Relaxed point defects in CuAlSeS (I212121)

Each is one defect in a periodic cell, named by the atoms that it adds and removes. Nearby atoms may have rearranged, and its site needn't be the most stable one. Unless it was free, the lattice is the bulk crystal's, which may come from another functional.

One Cu vacancy (Al24Cu23S24Se24, charge -1), relaxed in r2SCAN+rVV10:
95
Lattice="-8.1228 -8.1384 -5.3672 8.1228 -8.1384 -5.3672 5.4152 -5.4256 10.7344" pbc="T T T"
Se 1.274 -13.662 -8.144
Al 2.674 -14.888 -6.709
Cu 0.054 -12.267 -6.606
S 1.358 -16.216 -5.381
S -1.355 -13.631 -5.387
S 4.054 -13.63 -5.384
S -4.05 -10.804 -5.368
S 1.347 -10.801 -5.387
S 6.762 -10.788 -5.371
S -1.36 -8.204 -5.375
S 4.069 -8.206 -5.376
S -6.781 -8.206 -5.333
Cu 2.705 -17.624 -4.185
Cu -2.693 -12.22 -4.194
Cu 2.714 -12.204 -4.193
Cu -2.723 -6.795 -4.183
Cu 2.726 -6.778 -4.189
Al 0.001 -14.921 -4.103
Al 5.402 -14.917 -4.085
Al -5.427 -9.489 -4.108
Al 0.001 -9.504 -4.091
Al 5.457 -9.455 -4.047
Se 6.846 -8.051 -2.773
Se 4.045 -16.27 -2.686
Se 1.365 -13.562 -2.694
Se 6.78 -13.563 -2.692
Se -1.371 -10.852 -2.688
Se 4.05 -10.844 -2.698
Se -4.051 -8.155 -2.678
Se 1.369 -8.141 -2.697
Se -1.377 -5.43 -2.69
Se 4.046 -5.417 -2.681
Al 5.375 -17.646 -1.256
Al -0.003 -12.21 -1.296
Al 5.412 -12.197 -1.302
Al -0.003 -6.785 -1.301
Al 5.448 -6.817 -1.346
Cu 2.701 -14.912 -1.186
Cu -2.717 -9.499 -1.183
Cu 2.706 -9.497 -1.19
Cu 8.073 -9.441 -1.233
Cu -2.717 -4.059 -1.189
Cu 2.702 -4.07 -1.189
S 4.066 -18.921 0.033
S 1.336 -16.321 0.001
S 6.772 -16.342 -0.003
S -1.363 -13.495 0.001
S 4.063 -13.496 -0.004
S 9.476 -13.5 -0.003
S -4.064 -10.918 0.008
S 1.349 -10.913 -0.001
S 6.775 -10.905 -0.017
S -1.356 -8.077 -0.003
S 4.068 -8.075 -0.014
S 1.347 -5.49 -0.004
Cu -0.012 -14.908 1.192
Cu 5.411 -14.928 1.184
Cu -0.016 -9.503 1.191
Cu 5.42 -9.492 1.177
Cu 0.005 -4.059 1.184
Al 8.077 -17.676 1.323
Al 2.714 -17.642 1.262
Al -2.714 -12.208 1.315
Al 2.704 -12.211 1.293
Al 8.121 -12.199 1.288
Al 2.714 -6.785 1.278
Se 4.076 -16.289 2.683
Se 9.479 -16.285 2.668
Se 1.332 -13.558 2.688
Se 6.754 -13.564 2.68
Se -1.35 -10.843 2.699
Se 4.074 -10.845 2.679
Se 9.493 -10.849 2.682
Se 1.337 -8.135 2.675
Se 6.755 -8.13 2.677
Se 4.076 -5.427 2.679
Se 1.339 -2.706 2.687
Al 2.706 -14.935 4.064
Al 8.132 -14.926 4.074
Al 2.693 -9.498 4.079
Al 8.126 -9.487 4.07
Al 2.704 -4.062 4.069
Cu -0.027 -12.228 4.207
Cu 5.409 -12.205 4.179
Cu 10.848 -12.182 4.204
Cu -0.008 -6.781 4.181
Cu 5.407 -6.78 4.183
S 1.345 -10.79 5.365
S 6.77 -10.788 5.361
S 4.056 -8.203 5.366
Cu 2.708 -6.775 6.559
Al 5.416 -9.495 6.66
Se 6.776 -8.139 8.049
Se 4.045 -5.435 8.064
Al 5.446 -6.765 9.478
